Hf6SnGeN2 (C2/m)

Hf6SnGeN2 was derived from Hf3GeN (Cmcm; itself a constructed crystal) by making a 2 + 2 superlattice of Ge and Sn (001) planes (on the ordered crystal's own axes).

VASP relaxed the cell in r2SCAN, with PBE PAW potentials (N, Ge_d, Sn_d, Hf_pv), a 520 eV cutoff, Gaussian smearing of 0.1 eV. A copy was also relaxed with the machine-learned potential PET-OMat-S.

Computing times, on virtual CPUs of a shared AMD EPYC server
Method | k-points | One run
r2SCAN (VASP) | 10×10×2 | 9.3 min on 16 CPUs
PET-OMat-S | n/a | under 1 s on 1 CPU
One run is the wall time to compute the 20-atom cell from scratch, at fixed geometry with those k-points, plus any analysis of its bands, orbitals and charges, which differs between methods.

The density of states is a broadened average over interpolated bands, and can be 20% or more from the value at the Fermi level itself.

Formation energy (eV/atom): r2SCAN gives −1.145, PET-OMat-S gives −1.034
Volume per atom (Å³): r2SCAN gives 16.72, PET-OMat-S gives 17.03
Bulk modulus (GPa): PET-OMat-S gives 151
Density of states within 0.4 eV of E_F (states/eV per atom): r2SCAN gives 0.40

It has no band gap in r2SCAN, and the states at the Fermi level are mainly Hf d.

At 0 K, PET-OMat-S finds no imaginary vibration in a supercell of 40 atoms.

data_Hf6SnGeN2
_symmetry_space_group_name_H-M 'C2/m'
_symmetry_Int_Tables_number 12
_cell_length_a 11.303
_cell_length_b 3.409
_cell_length_c 17.353
_cell_angle_alpha 90
_cell_angle_beta 90.11
_cell_angle_gamma 90
loop_
_atom_site_label
_atom_site_fract_x
_atom_site_fract_y
_atom_site_fract_z
N1 0 0 0
N2 0 0 0.5
N3 0.0004 0 0.2439
Sn1 0.2539 0 0.6286
Ge1 0.2557 0 0.1217
Hf1 0.0401 0 0.3713
Hf2 0.0568 0 0.8791
Hf3 0.3746 0 0.4783
Hf4 0.6308 0 0.0264
Hf5 0.6284 0 0.2174
Hf6 0.3734 0 0.2659